Relaxed structures: CuIn2AsTe2

In CuIn2AsTe2, every Cu atom was replaced by Li or Au. Each began in the structure of CuIn2AsTe2, and the atoms and the lattice relaxed within its symmetry.

CuIn2AsTe2 (I-4m2), relaxed in BEEF-vdW (VASP):
{"group": "I-4m2", "cell": {"a": 4.473, "c": 18.914}, "sites": [["As", "2c", 0, 0.5, 0.25], ["Cu", "2a", 0, 0, 0], ["In", "4e", 0, 0, 0.3309], ["Te", "4f", 0, 0.5, 0.5738]]}

CuIn2AsTe2 (I-4m2), relaxed in LDA+SOC (our DFT code):
{"group": "I-4m2", "cell": {"a": 4.309, "c": 18.246}, "sites": [["As", "2c", 0, 0.5, 0.25], ["Cu", "2a", 0, 0, 0], ["In", "4e", 0, 0, 0.3313], ["Te", "4f", 0, 0.5, 0.5721]]}

CuIn2AsTe2 (I-4m2), relaxed in r2SCAN+D4 (our DFT code):
{"group": "I-4m2", "cell": {"a": 4.365, "c": 18.501}, "sites": [["As", "2c", 0, 0.5, 0.25], ["Cu", "2a", 0, 0, 0], ["In", "4e", 0, 0, 0.3308], ["Te", "4f", 0, 0.5, 0.5736]]}

CuIn2AsTe2 (I-4m2), relaxed in HSE06 (VASP):
{"group": "I-4m2", "cell": {"a": 4.383, "c": 18.63}, "sites": [["As", "2c", 0, 0.5, 0.25], ["Cu", "2a", 0, 0, 0], ["In", "4e", 0, 0, 0.3304], ["Te", "4f", 0, 0.5, 0.5754]]}

CuIn2AsTe2 (I-4m2), relaxed in PBEsol+D3 (SIESTA):
{"group": "I-4m2", "cell": {"a": 4.367, "c": 18.216}, "sites": [["As", "2c", 0, 0.5, 0.25], ["Cu", "2a", 0, 0, 0], ["In", "4e", 0, 0, 0.3315], ["Te", "4f", 0, 0.5, 0.5728]]}

LiIn2AsTe2 (I-4m2), relaxed in PBEsol (GPAW):
{"group": "I-4m2", "cell": {"a": 4.391, "c": 19.107}, "sites": [["As", "2c", 0, 0.5, 0.25], ["In", "4e", 0, 0, 0.3274], ["Li", "2a", 0, 0, 0], ["Te", "4f", 0, 0.5, 0.5828]]}

LiIn2AsTe2 (I-4m2), relaxed in BEEF-vdW (VASP):
{"group": "I-4m2", "cell": {"a": 4.502, "c": 19.424}, "sites": [["As", "2c", 0, 0.5, 0.25], ["In", "4e", 0, 0, 0.3282], ["Li", "2a", 0, 0, 0], ["Te", "4f", 0, 0.5, 0.5813]]}

LiIn2AsTe2 (I-4m2), relaxed in LDA+SOC (our DFT code):
{"group": "I-4m2", "cell": {"a": 4.352, "c": 18.763}, "sites": [["As", "2c", 0, 0.5, 0.25], ["In", "4e", 0, 0, 0.3281], ["Li", "2a", 0, 0, 0], ["Te", "4f", 0, 0.5, 0.5808]]}

LiIn2AsTe2 (I-4m2), relaxed in r2SCAN+D4 (our DFT code):
{"group": "I-4m2", "cell": {"a": 4.405, "c": 19.2}, "sites": [["As", "2c", 0, 0.5, 0.25], ["In", "4e", 0, 0, 0.3272], ["Li", "2a", 0, 0, 0], ["Te", "4f", 0, 0.5, 0.583]]}

LiIn2AsTe2 (I-4m2), relaxed in HSE06 (VASP):
{"group": "I-4m2", "cell": {"a": 4.411, "c": 19.301}, "sites": [["As", "2c", 0, 0.5, 0.25], ["In", "4e", 0, 0, 0.327], ["Li", "2a", 0, 0, 0], ["Te", "4f", 0, 0.5, 0.5838]]}

LiIn2AsTe2 (I-4m2), relaxed in PBEsol+D3 (SIESTA):
{"group": "I-4m2", "cell": {"a": 4.399, "c": 18.727}, "sites": [["As", "2c", 0, 0.5, 0.25], ["In", "4e", 0, 0, 0.3289], ["Li", "2a", 0, 0, 0], ["Te", "4f", 0, 0.5, 0.5797]]}

AuIn2AsTe2 (I-4m2), relaxed in PBEsol (GPAW):
{"group": "I-4m2", "cell": {"a": 4.439, "c": 18.877}, "sites": [["As", "2c", 0, 0.5, 0.25], ["Au", "2a", 0, 0, 0], ["In", "4e", 0, 0, 0.3273], ["Te", "4f", 0, 0.5, 0.581]]}

AuIn2AsTe2 (I-4m2), relaxed in BEEF-vdW (VASP):
{"group": "I-4m2", "cell": {"a": 4.555, "c": 19.502}, "sites": [["As", "2c", 0, 0.5, 0.25], ["Au", "2a", 0, 0, 0], ["In", "4e", 0, 0, 0.327], ["Te", "4f", 0, 0.5, 0.5822]]}

AuIn2AsTe2 (I-4m2), relaxed in LDA+SOC (our DFT code):
{"group": "I-4m2", "cell": {"a": 4.405, "c": 18.662}, "sites": [["As", "2c", 0, 0.5, 0.25], ["Au", "2a", 0, 0, 0], ["In", "4e", 0, 0, 0.3274], ["Te", "4f", 0, 0.5, 0.5801]]}

AuIn2AsTe2 (I-4m2), relaxed in r2SCAN+D4 (our DFT code):
{"group": "I-4m2", "cell": {"a": 4.448, "c": 19.025}, "sites": [["As", "2c", 0, 0.5, 0.25], ["Au", "2a", 0, 0, 0], ["In", "4e", 0, 0, 0.3269], ["Te", "4f", 0, 0.5, 0.582]]}

AuIn2AsTe2 (I-4m2), relaxed in HSE06 (VASP):
{"group": "I-4m2", "cell": {"a": 4.453, "c": 19.123}, "sites": [["As", "2c", 0, 0.5, 0.25], ["Au", "2a", 0, 0, 0], ["In", "4e", 0, 0, 0.3271], ["Te", "4f", 0, 0.5, 0.5825]]}

AuIn2AsTe2 (I-4m2), relaxed in PBEsol+D3 (SIESTA):
{"group": "I-4m2", "cell": {"a": 4.455, "c": 18.718}, "sites": [["As", "2c", 0, 0.5, 0.25], ["Au", "2a", 0, 0, 0], ["In", "4e", 0, 0, 0.3272], ["Te", "4f", 0, 0.5, 0.5818]]}
